Relaxed structures from a DFT study of interstitial H in amorphous In-Ga-Zn oxide (In:Ga:Zn = 1:2:1)

They can include metastable forms and reference structures, such as a clean host or a free molecule. Learned potentials proposed many of the starting structures, and made any amorphous part.

A periodic cell (Ga36HIn18O99Zn18, charge +1), relaxed in r2SCAN:
172
Lattice="12.8322 0 0 0 12.8322 0 0 0 12.8322" pbc="T T T"
Zn 2.143 2.353 0.047
Ga 2.196 12.187 0.036
Zn 7.507 1.46 0.131
O 6.697 8.008 0.19
O 9.5 7.08 0.373
O 11.797 8.959 0.382
O 8.75 10.167 0.464
O 5.811 10.361 0.697
O 10.597 12.566 0.653
O 4.524 0.195 0.773
Ga 10.069 2.821 0.77
O 7.693 12.505 0.801
O 4.173 8.113 0.856
O 1.641 3.84 1.046
O 4.342 5.296 1.022
O 12.294 5.73 0.973
O 6.387 2.736 1.053
O 1.446 7.72 1.206
O 2.874 10.789 1.208
O 11.812 2.45 1.264
In 12.45 0.345 1.373
O 1.68 0.734 1.378
Ga 7.335 9.419 1.393
O 7.258 5.572 1.493
Ga 4.581 11.376 1.618
Ga 12.774 4.003 1.686
Ga 9.227 11.75 1.659
In 5.566 6.844 1.937
Zn 5.053 1.653 2.03
Ga 2.246 9.242 2.01
Ga 11.8 9.461 2.147
Ga 7.36 3.861 2.167
Zn 3.201 4.277 2.24
Zn 8.781 6.666 2.171
O 9.136 3.338 2.263
O 7.343 8.066 2.728
O 10.578 10.743 2.717
In 0.295 6.654 2.86
O 0.646 9.774 2.901
O 7.624 10.609 2.936
O 8.706 0.265 3.023
O 3.721 2.599 2.986
Zn 2.192 1.406 3.135
O 11.412 7.891 3.07
O 12.204 0.088 3.44
O 12.248 4.758 3.38
O 2.11 5.498 3.394
O 4.851 11.136 3.438
O 3.239 8.727 3.495
O 5.911 0.816 3.721
Zn 10.323 4.276 3.665
Ga 7.195 12.248 3.743
O 0.759 2.536 3.838
O 9.455 5.988 3.816
O 4.91 6.162 3.801
O 6.662 3.751 3.855
Ga 7.604 9.212 4.221
Ga 9.351 1.331 4.343
Zn 3.119 6.899 4.333
Ga 11.27 11.536 4.283
O 10.686 2.553 4.522
Ga 10.325 7.465 4.499
Ga 12.248 1.548 4.604
Ga 4.397 9.583 4.62
O 2.34 0.291 4.74
In 1.446 4.17 4.899
Ga 5.947 5.144 4.896
Zn 0.614 9.297 4.851
In 4.297 12.622 4.889
O 0.838 7.336 5.006
O 9.14 8.788 5.036
Ga 6.233 2.212 5.081
H 12.065 4.962 5.229
O 10.224 12.737 5.224
O 6.096 9.075 5.269
O 7.992 1.783 5.506
O 11.87 10.319 5.479
O 7.425 11.634 5.466
O 3.828 7.973 5.977
O 4.172 10.807 6.005
O 5.613 3.728 6.093
O 12.554 4.904 6.077
O 6.632 6.396 6.079
O 11.051 7.354 6.168
O 12.669 0.936 6.304
O 5.082 1.103 6.258
O 2.755 5.326 6.314
Ga 1.689 0.922 6.389
O 2.104 2.737 6.408
Ga 12.733 6.805 6.646
O 1.374 9.762 6.656
O 9.308 4.382 6.76
Ga 5.547 7.718 6.773
In 9.046 12.145 6.776
Zn 9.743 8.782 6.938
Zn 6.624 10.536 6.871
Zn 8.77 2.634 7.123
Zn 8.14 5.82 7.176
Ga 2.818 6.996 7.215
Ga 2.805 10.696 7.226
Ga 2.853 3.941 7.528
Zn 11.031 4.503 7.486
O 2.439 12.484 7.502
In 12.501 10.419 7.615
O 8.617 10.332 7.711
Ga 5.901 3.631 7.91
Ga 5.283 0.638 8.036
O 9.289 0.997 7.99
O 1.187 7.09 7.994
O 10.972 11.787 8.012
O 8.712 7.448 8.084
O 6.209 8.937 8.07
O 4.382 6.839 8.214
In 11.621 0.885 8.305
O 6.148 11.869 8.266
O 6.604 1.965 8.351
O 11.602 2.996 8.533
O 11.726 6.018 8.495
O 11.131 9.069 8.508
O 4.241 3.558 8.612
O 6.959 4.93 8.558
O 0.865 1.355 8.902
O 3.382 10.045 8.859
O 1.809 4.298 9.094
Ga 7.541 8.319 9.28
Zn 5.235 10.49 9.267
Ga 0.471 3.022 9.399
In 9.851 10.592 9.448
O 4.125 0.679 9.461
In 10.366 7.281 9.508
O 0.607 11.256 9.488
In 7.982 1.131 9.722
O 8.855 3.035 9.748
In 2.159 12.736 9.661
In 0.448 5.897 9.905
Ga 4.772 6.956 9.987
Ga 7.907 4.56 10.068
Zn 3.513 3.971 10.355
O 6.537 7.242 10.369
O 8.992 8.858 10.439
O 11.236 1.019 10.496
O 9.123 5.886 10.517
Ga 2.645 9.695 10.55
O 8.796 12.186 10.603
In 10.7 3.074 10.71
O 12.637 3.964 10.825
O 6.116 10.078 10.917
O 3.923 8.379 11.018
O 4.12 5.645 11.061
Ga 12.777 10.824 11.189
O 10.949 10.88 11.225
O 6.567 0.724 11.299
O 11.678 7.016 11.263
O 0.988 9.265 11.286
O 3.019 11.344 11.287
In 4.5 0.946 11.503
O 1.425 6.621 11.544
O 2.318 0.891 11.647
O 6.961 4.582 11.636
Ga 10.3 12.797 11.676
O 3.978 2.943 11.931
In 7.212 11.481 11.934
In 7.753 6.472 12.1
O 9.335 1.744 12.285
Ga 5.244 8.981 12.279
Zn 10.039 9.095 12.316
O 10.242 4.255 12.435
Ga 0.296 7.873 12.397
Zn 5.372 4.142 12.595
Ga 10.897 5.953 12.628
In 3.084 6.573 12.714
O 0.387 11.816 12.67

A periodic cell (Ga36HIn18O99Zn18, charge +1), relaxed in HSE06:
172
Lattice="12.8322 0 0 0 12.8322 0 0 0 12.8322" pbc="T T T"
Ga 2.183 12.184 0.03
Zn 7.51 1.448 0.129
Zn 2.158 2.338 0.065
O 6.718 8.019 0.18
O 9.493 7.062 0.372
O 11.79 8.96 0.391
O 8.753 10.162 0.483
O 10.603 12.562 0.649
O 5.802 10.352 0.712
O 4.531 0.186 0.769
Ga 10.072 2.83 0.765
O 4.201 8.077 0.83
O 7.7 12.489 0.792
O 1.627 3.829 1.045
O 4.325 5.295 1.006
O 12.29 5.732 0.976
O 6.399 2.729 1.06
O 1.434 7.744 1.22
O 2.865 10.785 1.2
O 11.807 2.452 1.269
In 12.443 0.349 1.375
O 1.664 0.724 1.379
Ga 7.326 9.426 1.397
O 7.238 5.562 1.502
Ga 4.57 11.371 1.616
Ga 9.234 11.747 1.649
Ga 12.767 4.007 1.678
In 5.56 6.826 1.924
Zn 5.066 1.639 2.037
Ga 2.207 9.271 2.033
Ga 7.357 3.856 2.177
Zn 3.184 4.279 2.229
Zn 8.756 6.658 2.169
Ga 11.793 9.46 2.152
O 9.135 3.35 2.25
O 7.324 8.06 2.717
O 10.578 10.745 2.719
In 0.295 6.644 2.858
O 0.625 9.817 2.911
O 8.706 0.249 3.021
O 3.711 2.591 2.95
O 7.604 10.594 2.959
Zn 2.182 1.41 3.136
O 11.434 7.895 3.085
O 12.201 0.095 3.439
O 12.248 4.758 3.371
O 2.102 5.487 3.408
O 4.823 11.144 3.438
O 3.243 8.735 3.477
O 5.918 0.802 3.736
Zn 10.327 4.271 3.656
O 9.471 5.993 3.803
O 4.917 6.147 3.787
Ga 7.208 12.238 3.761
O 0.762 2.537 3.874
O 6.655 3.741 3.858
Ga 7.593 9.181 4.216
Ga 9.355 1.318 4.335
Zn 3.129 6.905 4.309
Ga 11.272 11.539 4.278
O 10.682 2.541 4.511
Ga 10.332 7.46 4.498
Ga 12.245 1.547 4.614
Ga 4.389 9.593 4.611
O 2.359 0.304 4.745
In 1.469 4.16 4.912
Ga 5.94 5.133 4.896
Zn 0.594 9.314 4.86
In 4.301 12.617 4.899
O 0.849 7.354 4.978
O 9.125 8.759 5.035
Ga 6.242 2.198 5.09
H 12.101 4.967 5.2
O 10.226 12.735 5.221
O 6.087 9.084 5.267
O 8.006 1.793 5.492
O 11.852 10.333 5.489
O 7.442 11.662 5.489
O 3.829 7.959 5.963
O 4.131 10.804 5.99
O 5.634 3.714 6.098
O 12.572 4.921 6.055
O 6.619 6.388 6.076
O 11.078 7.362 6.159
O 12.671 0.939 6.312
O 5.09 1.089 6.264
O 2.765 5.309 6.322
Ga 1.69 0.918 6.383
O 2.1 2.733 6.428
Ga 12.765 6.818 6.605
O 1.349 9.787 6.667
O 9.332 4.39 6.775
Ga 5.546 7.725 6.761
In 9.07 12.154 6.781
Zn 9.754 8.78 6.935
Zn 6.658 10.539 6.88
Zn 8.806 2.635 7.095
Zn 8.132 5.809 7.173
Ga 2.831 6.982 7.205
Ga 2.789 10.704 7.233
Ga 2.846 3.935 7.544
Zn 11.062 4.524 7.486
O 2.43 12.491 7.51
In 12.49 10.426 7.628
O 8.64 10.349 7.706
Ga 5.904 3.61 7.914
Ga 5.278 0.621 8.045
O 9.285 1.001 7.991
O 1.195 7.076 7.965
O 10.978 11.8 8.028
O 8.732 7.437 8.079
O 6.232 8.929 8.06
O 4.387 6.865 8.209
In 11.631 0.886 8.321
O 6.119 11.847 8.26
O 6.589 1.946 8.376
O 11.605 2.992 8.526
O 11.734 6.021 8.528
O 11.126 9.079 8.513
O 4.244 3.567 8.61
O 6.973 4.898 8.556
O 0.85 1.348 8.94
O 3.369 10.04 8.856
O 1.803 4.293 9.101
Ga 7.559 8.297 9.262
Zn 5.23 10.464 9.267
Ga 0.466 3.025 9.395
In 9.851 10.594 9.449
O 4.12 0.666 9.471
In 10.376 7.284 9.509
O 0.606 11.259 9.489
In 7.987 1.139 9.723
In 2.157 12.738 9.667
O 8.852 3.033 9.789
In 0.445 5.89 9.923
Ga 4.769 6.978 9.98
Ga 7.91 4.563 10.078
Zn 3.536 3.979 10.357
O 6.533 7.258 10.359
O 8.995 8.861 10.422
O 11.22 1.029 10.498
O 9.11 5.906 10.511
Ga 2.634 9.697 10.546
O 8.792 12.193 10.603
In 10.705 3.072 10.709
O 12.628 3.965 10.813
O 6.099 10.105 10.938
O 4.099 5.672 11.037
O 3.928 8.399 11.01
Ga 12.776 10.832 11.186
O 10.947 10.89 11.214
O 6.565 0.721 11.295
O 11.675 7.02 11.271
O 0.977 9.268 11.282
O 2.988 11.343 11.28
In 4.503 0.946 11.503
O 6.949 4.619 11.632
O 1.417 6.627 11.556
O 2.336 0.885 11.655
Ga 10.294 12.801 11.677
O 3.995 2.936 11.923
In 7.208 11.491 11.928
In 7.752 6.491 12.086
O 9.339 1.741 12.303
Ga 5.255 8.98 12.28
Zn 10.034 9.096 12.321
O 10.261 4.252 12.423
Ga 0.293 7.885 12.404
Zn 5.385 4.127 12.616
Ga 10.897 5.955 12.628
In 3.093 6.581 12.694
O 0.377 11.828 12.663

A periodic cell (Ga36HIn18O99Zn18, charge +1), relaxed in r2SCAN:
172
Lattice="12.8322 0 0 0 12.8322 0 0 0 12.8322" pbc="T T T"
Ga 2.223 12.133 0.025
Zn 7.532 1.46 0.096
Zn 2.147 2.302 0.09
O 6.512 7.96 0.231
O 9.361 7.11 0.302
O 11.804 9.016 0.318
O 8.697 10.121 0.427
O 12.06 6.151 0.531
O 10.61 12.413 0.609
O 5.794 10.362 0.722
O 4.53 0.184 0.754
O 7.697 12.494 0.765
Ga 10.092 2.738 0.886
O 4.034 8.176 0.929
O 6.347 2.721 1.003
O 1.577 3.739 1.147
O 4.31 5.309 1.066
O 2.896 10.765 1.204
O 1.441 7.583 1.28
In 12.457 0.142 1.37
O 1.669 0.681 1.396
O 11.783 2.215 1.393
H 11.92 5.678 1.381
Ga 7.299 9.388 1.381
O 7.277 5.52 1.532
Ga 4.579 11.392 1.641
Ga 9.213 11.683 1.621
Zn 5.039 1.632 2.015
In 5.545 6.835 1.974
Ga 2.376 9.131 1.956
Ga 11.88 9.436 2.099
Ga 0.108 3.432 2.181
Ga 7.313 3.798 2.173
Zn 8.845 6.582 2.167
Zn 3.186 4.241 2.282
O 8.968 2.942 2.351
O 7.346 8.035 2.711
O 10.624 10.7 2.68
O 0.735 9.721 2.849
O 12.113 4.924 2.855
O 7.607 10.601 2.917
O 8.8 0.17 3.004
O 3.686 2.533 2.982
In 0.459 6.686 3.024
O 11.513 7.875 3.043
Zn 2.156 1.339 3.162
O 2.12 5.376 3.536
O 3.263 8.671 3.539
O 4.817 11.118 3.45
O 12.392 12.827 3.451
O 5.936 0.799 3.697
Ga 7.263 12.27 3.739
O 0.646 2.578 3.828
O 6.554 3.737 3.832
O 4.91 6.169 3.843
Ga 9.276 1.692 3.912
O 9.543 6.035 3.857
Ga 7.592 9.197 4.19
Ga 11.282 11.526 4.229
Zn 10.764 4.603 4.393
Zn 3.134 6.857 4.431
O 10.749 2.648 4.471
Ga 10.375 7.574 4.455
Ga 4.401 9.571 4.646
Ga 12.103 1.392 4.668
O 2.361 0.333 4.795
Zn 0.66 9.348 4.816
Ga 5.94 5.135 4.927
In 4.318 12.614 4.881
O 0.929 7.368 5.032
O 9.163 8.87 4.976
O 10.39 0.095 5.077
Ga 6.232 2.203 5.077
In 1.375 4.162 5.094
O 8.047 1.848 5.306
O 6.119 9.086 5.28
O 11.876 10.331 5.454
O 7.479 11.702 5.463
O 12.421 4.952 5.858
O 3.855 7.984 6.031
O 4.177 10.814 6.009
O 5.666 3.721 6.137
O 6.652 6.384 6.099
O 11.098 7.48 6.126
O 12.722 0.995 6.35
O 5.109 1.09 6.252
O 2.78 5.347 6.386
Ga 1.728 0.924 6.453
O 2.16 2.743 6.488
O 9.461 4.415 6.514
Ga 12.71 6.727 6.593
O 1.395 9.778 6.62
In 9.204 12.229 6.598
Ga 5.583 7.732 6.785
Zn 8.954 2.64 6.858
Zn 9.767 8.853 6.874
Zn 6.724 10.594 6.89
Zn 8.245 5.792 7.078
Ga 2.827 10.676 7.237
Ga 2.83 7.031 7.279
Zn 11.176 4.433 7.372
O 2.439 12.456 7.548
Ga 2.939 3.964 7.59
O 8.679 10.434 7.597
In 12.536 10.417 7.599
O 9.325 1.064 7.88
Ga 5.995 3.634 7.949
Ga 5.259 0.626 8.049
O 1.168 7.089 7.985
O 8.733 7.437 8.021
O 11.021 11.82 7.962
O 6.26 8.957 8.063
In 11.652 0.899 8.32
O 4.408 6.854 8.259
O 6.091 11.844 8.286
O 6.584 1.932 8.366
O 11.728 5.997 8.396
O 11.636 2.987 8.517
O 7.189 4.859 8.521
O 11.124 9.114 8.453
O 4.341 3.679 8.679
O 3.375 9.941 8.843
O 0.885 1.346 8.956
O 1.843 4.288 9.132
Ga 7.562 8.289 9.242
Zn 5.211 10.439 9.271
Ga 0.481 3.029 9.415
In 10.391 7.315 9.373
In 9.845 10.625 9.376
O 4.085 0.728 9.459
O 0.649 11.134 9.526
In 8.016 1.12 9.639
In 2.145 12.694 9.706
O 8.916 2.99 9.844
In 0.427 5.931 9.858
Ga 4.777 6.958 10.032
Ga 8.005 4.531 10.119
O 6.574 7.194 10.327
Zn 3.488 3.997 10.4
O 8.976 8.877 10.355
O 11.257 0.963 10.492
Ga 2.572 9.646 10.524
O 9.249 5.864 10.625
O 8.793 12.184 10.555
In 10.733 2.988 10.829
O 12.6 3.981 10.811
O 6.054 10.07 10.951
O 4.17 5.645 11.133
O 11.64 7.08 11.065
O 3.891 8.348 11.05
Ga 12.762 10.667 11.229
O 10.935 10.835 11.169
O 6.583 0.737 11.263
O 0.989 9.137 11.346
O 3.024 11.283 11.264
In 4.52 0.975 11.492
O 6.95 4.583 11.616
O 1.391 6.526 11.558
O 2.346 0.847 11.676
Ga 10.301 12.745 11.661
In 7.186 11.488 11.9
O 3.941 2.95 11.961
In 7.617 6.492 12.112
Ga 10.588 5.959 12.233
O 9.407 1.677 12.34
Ga 5.124 9.044 12.329
Zn 10.034 9.116 12.269
Ga 0.173 7.676 12.479
Zn 5.348 4.15 12.606
O 10.226 4.174 12.567
O 0.419 11.741 12.642
In 3.047 6.578 12.725

A periodic cell (Ga36HIn18O99Zn18, charge +1), relaxed in HSE06:
172
Lattice="12.8322 0 0 0 12.8322 0 0 0 12.8322" pbc="T T T"
Ga 2.212 12.126 0.018
Zn 7.539 1.449 0.094
Zn 2.174 2.288 0.105
O 6.516 7.961 0.233
O 9.351 7.097 0.296
O 11.805 9.016 0.327
O 8.701 10.114 0.449
O 12.052 6.165 0.525
O 10.619 12.419 0.604
O 5.787 10.353 0.739
O 4.543 0.175 0.752
O 7.713 12.479 0.751
Ga 10.101 2.744 0.887
O 4.038 8.155 0.915
O 6.365 2.716 1.01
O 4.299 5.315 1.049
O 1.58 3.73 1.143
O 2.894 10.754 1.188
O 1.436 7.59 1.288
In 12.457 0.152 1.367
O 1.663 0.67 1.393
O 11.789 2.221 1.394
H 11.944 5.683 1.369
Ga 7.293 9.397 1.391
O 7.264 5.509 1.554
Ga 4.569 11.387 1.64
Ga 9.226 11.683 1.611
Zn 5.061 1.616 2.019
In 5.542 6.822 1.959
Ga 2.365 9.136 1.964
Ga 11.887 9.437 2.104
Ga 0.119 3.433 2.178
Ga 7.319 3.79 2.185
Zn 8.821 6.58 2.168
O 8.974 2.936 2.348
Zn 3.182 4.248 2.279
O 7.332 8.035 2.705
O 10.635 10.707 2.677
O 12.139 4.934 2.839
O 3.688 2.528 2.943
O 0.736 9.732 2.855
O 7.59 10.594 2.94
O 8.804 0.164 2.997
In 0.469 6.691 3.031
O 11.534 7.886 3.062
Zn 2.16 1.348 3.156
O 12.382 0.008 3.442
O 2.12 5.375 3.548
O 3.279 8.665 3.523
O 4.783 11.126 3.45
O 5.945 0.78 3.712
O 0.649 2.59 3.831
O 6.556 3.721 3.839
O 9.571 6.038 3.842
O 4.925 6.147 3.825
Ga 7.285 12.264 3.757
Ga 9.285 1.684 3.907
Ga 7.582 9.179 4.19
Ga 11.283 11.536 4.224
Zn 10.789 4.601 4.363
Zn 3.158 6.855 4.415
O 10.754 2.645 4.459
Ga 10.384 7.573 4.457
Ga 4.394 9.579 4.637
Ga 12.109 1.399 4.667
O 2.382 0.349 4.791
Zn 0.641 9.352 4.826
Ga 5.941 5.121 4.926
In 4.322 12.607 4.891
O 0.93 7.374 5.025
O 9.147 8.84 4.978
O 10.385 0.096 5.074
Ga 6.243 2.188 5.083
In 1.376 4.168 5.098
O 8.057 1.847 5.295
O 6.107 9.091 5.277
O 11.866 10.352 5.457
O 7.503 11.712 5.481
O 12.431 4.962 5.854
O 3.853 7.967 6.023
O 4.139 10.811 5.996
O 5.691 3.706 6.14
O 6.636 6.375 6.101
O 11.116 7.491 6.122
O 12.723 0.991 6.345
O 5.118 1.076 6.256
Ga 1.726 0.922 6.438
O 2.78 5.33 6.394
O 2.138 2.744 6.489
O 9.456 4.41 6.549
Ga 12.722 6.733 6.584
O 1.371 9.803 6.634
In 9.224 12.233 6.606
Zn 8.962 2.63 6.847
Ga 5.578 7.735 6.778
Zn 9.77 8.848 6.874
Zn 6.75 10.597 6.901
Zn 8.223 5.778 7.094
Ga 2.81 10.687 7.244
Ga 2.836 7.014 7.272
Zn 11.182 4.451 7.373
O 2.432 12.469 7.549
Ga 2.915 3.953 7.599
O 8.702 10.444 7.6
In 12.521 10.425 7.607
O 9.314 1.058 7.885
Ga 5.985 3.616 7.954
O 1.176 7.073 7.974
O 8.746 7.425 8.025
O 11.024 11.831 7.975
Ga 5.258 0.611 8.055
O 6.275 8.949 8.054
In 11.659 0.899 8.331
O 4.407 6.876 8.259
O 6.072 11.827 8.278
O 6.571 1.919 8.387
O 11.735 6.007 8.409
O 11.637 2.979 8.495
O 7.174 4.837 8.537
O 11.121 9.123 8.459
O 4.327 3.666 8.667
O 3.362 9.948 8.844
O 0.867 1.342 8.989
O 1.83 4.28 9.139
Ga 7.575 8.279 9.228
Zn 5.206 10.425 9.275
Ga 0.464 3.032 9.407
In 10.399 7.32 9.373
In 9.846 10.627 9.38
O 4.088 0.702 9.467
O 0.641 11.151 9.521
In 8.018 1.123 9.641
In 2.142 12.699 9.708
O 8.901 2.986 9.88
In 0.421 5.929 9.866
Ga 4.775 6.977 10.028
Ga 7.999 4.533 10.132
O 6.57 7.216 10.323
O 8.975 8.883 10.341
Zn 3.508 4.005 10.397
O 11.239 0.977 10.491
Ga 2.565 9.646 10.523
O 9.241 5.869 10.622
O 8.791 12.19 10.556
In 10.724 2.987 10.832
O 12.571 3.989 10.787
O 3.897 8.366 11.046
O 6.037 10.097 10.974
O 4.147 5.668 11.115
O 11.631 7.078 11.063
Ga 12.764 10.681 11.22
O 10.936 10.845 11.162
O 6.582 0.731 11.262
O 0.975 9.143 11.331
O 2.994 11.282 11.256
In 4.523 0.969 11.49
O 6.941 4.622 11.621
O 1.384 6.537 11.558
O 2.365 0.841 11.681
Ga 10.299 12.75 11.66
O 3.963 2.941 11.947
In 7.186 11.496 11.895
In 7.618 6.519 12.093
Ga 10.582 5.958 12.231
Ga 5.127 9.043 12.337
Zn 10.037 9.124 12.279
O 9.415 1.679 12.353
Ga 0.167 7.682 12.478
Zn 5.358 4.139 12.623
O 10.239 4.171 12.561
O 0.41 11.752 12.636
In 3.045 6.585 12.713

A periodic cell (Ga36HIn18O99Zn18, charge +1), relaxed in r2SCAN:
172
Lattice="12.8322 0 0 0 12.8322 0 0 0 12.8322" pbc="T T T"
Ga 2.229 12.149 0.022
Zn 7.5 1.443 0.073
Zn 2.182 2.315 0.076
O 6.697 7.938 0.192
O 11.819 8.98 0.339
O 9.502 7.049 0.432
O 8.745 10.126 0.435
O 10.617 12.555 0.64
O 4.547 0.136 0.733
O 5.836 10.311 0.676
O 7.714 12.482 0.734
Ga 10.038 2.731 0.836
O 12.323 5.758 0.937
O 4.19 8.061 0.859
O 6.34 2.693 0.991
O 1.633 3.819 1.033
O 4.355 5.246 1.051
O 1.454 7.708 1.196
O 2.907 10.741 1.169
In 12.488 0.305 1.343
O 1.704 0.707 1.38
O 11.784 2.422 1.36
Ga 7.353 9.351 1.379
O 7.348 5.477 1.527
Ga 12.747 4.029 1.6
Ga 4.61 11.329 1.601
Ga 9.231 11.698 1.585
In 5.597 6.783 1.94
Zn 5.03 1.594 1.995
Ga 2.272 9.217 2.009
Ga 11.846 9.47 2.096
Ga 7.319 3.751 2.16
O 8.962 2.856 2.346
Zn 3.181 4.24 2.285
Zn 8.867 6.554 2.26
O 7.379 7.982 2.719
O 10.542 10.675 2.659
O 3.694 2.526 2.938
In 0.315 6.625 2.856
O 0.672 9.805 2.867
O 7.57 10.533 2.928
O 8.768 0.088 3.017
O 11.454 7.91 3.026
Zn 2.137 1.392 3.173
O 12.297 4.696 3.332
O 2.096 5.436 3.428
O 4.854 11.107 3.422
O 12.309 12.765 3.389
H 11.258 2.94 3.478
O 3.245 8.69 3.495
O 5.958 0.789 3.681
Ga 7.211 12.188 3.728
O 6.56 3.733 3.81
O 4.905 6.179 3.814
Ga 9.252 1.588 3.926
O 0.668 2.37 3.991
O 9.567 6.077 3.963
Ga 7.582 9.136 4.199
Ga 11.186 11.513 4.197
O 10.834 2.605 4.296
Zn 3.082 6.852 4.37
Ga 10.392 7.654 4.497
Ga 4.389 9.548 4.633
Ga 12.224 1.236 4.719
O 2.369 0.277 4.773
Zn 10.758 4.77 4.761
Zn 0.597 9.35 4.812
In 1.175 4.166 4.898
Ga 5.919 5.135 4.895
O 0.857 7.378 4.934
In 4.323 12.602 4.857
Ga 6.247 2.198 5.049
O 9.143 8.892 5.037
O 10.369 0.155 5.074
O 8.088 1.922 5.318
O 6.11 9.081 5.286
O 11.789 10.336 5.436
O 7.485 11.717 5.477
O 12.406 4.965 6.045
O 3.847 7.978 5.989
O 4.156 10.8 5.978
O 5.637 3.711 6.081
O 6.659 6.383 6.062
O 5.132 1.08 6.221
O 11.109 7.494 6.172
O 2.696 5.379 6.298
O 12.735 0.81 6.425
Ga 1.761 0.947 6.415
O 2.054 2.775 6.427
O 9.528 4.414 6.527
Ga 12.763 6.774 6.543
O 1.343 9.841 6.597
In 9.2 12.232 6.63
Ga 5.574 7.717 6.768
Zn 6.74 10.568 6.884
Zn 8.904 2.668 6.965
Zn 9.741 8.814 6.957
Zn 8.244 5.81 7.064
Ga 2.823 7.016 7.236
Ga 2.802 10.711 7.206
Ga 2.832 3.996 7.498
O 2.531 12.51 7.527
Zn 11.179 4.485 7.559
O 8.669 10.424 7.625
In 12.473 10.427 7.584
O 9.308 1.062 7.904
Ga 5.922 3.617 7.893
Ga 5.257 0.609 8.019
O 1.16 7.119 7.956
O 10.962 11.821 7.978
O 8.739 7.419 8.07
O 6.266 8.922 8.064
O 4.397 6.843 8.224
O 6.571 1.939 8.341
O 6.083 11.827 8.261
In 11.709 0.853 8.399
O 7.145 4.83 8.433
O 11.122 9.107 8.538
O 11.627 2.964 8.592
O 4.255 3.68 8.577
O 11.699 6.022 8.574
O 3.359 9.975 8.817
O 0.918 1.38 8.98
O 1.807 4.319 9.114
Zn 5.224 10.401 9.232
Ga 7.544 8.248 9.289
In 9.821 10.618 9.413
O 4.118 0.752 9.452
Ga 0.49 3.036 9.472
In 10.373 7.303 9.531
O 0.563 11.31 9.45
In 7.998 1.138 9.645
In 2.189 12.722 9.673
O 8.895 3.026 9.768
In 0.456 5.923 9.898
Ga 4.772 6.92 10.004
Ga 7.941 4.558 10.05
Zn 3.502 3.958 10.334
O 6.557 7.144 10.355
O 8.98 8.859 10.415
O 11.272 1.009 10.535
Ga 2.648 9.649 10.523
O 9.161 5.863 10.565
O 8.796 12.199 10.56
In 10.697 3.063 10.785
O 12.619 3.979 10.881
O 6.12 10.017 10.895
O 3.934 8.353 11.01
O 4.131 5.615 11.092
O 6.581 0.707 11.246
O 0.97 9.245 11.219
Ga 12.774 10.818 11.151
O 10.938 10.878 11.2
O 3.02 11.305 11.241
O 11.669 7.022 11.291
In 4.526 0.952 11.486
O 1.448 6.625 11.532
O 6.959 4.543 11.6
O 2.356 0.852 11.667
Ga 10.293 12.779 11.665
O 3.962 2.933 11.909
In 7.19 11.459 11.881
In 7.778 6.398 12.15
O 9.352 1.724 12.272
Ga 5.246 8.935 12.282
Zn 10.062 9.096 12.286
Ga 0.305 7.865 12.381
Zn 5.357 4.126 12.566
O 10.218 4.223 12.572
Ga 10.883 5.945 12.639
O 0.415 11.781 12.647
In 3.078 6.522 12.748
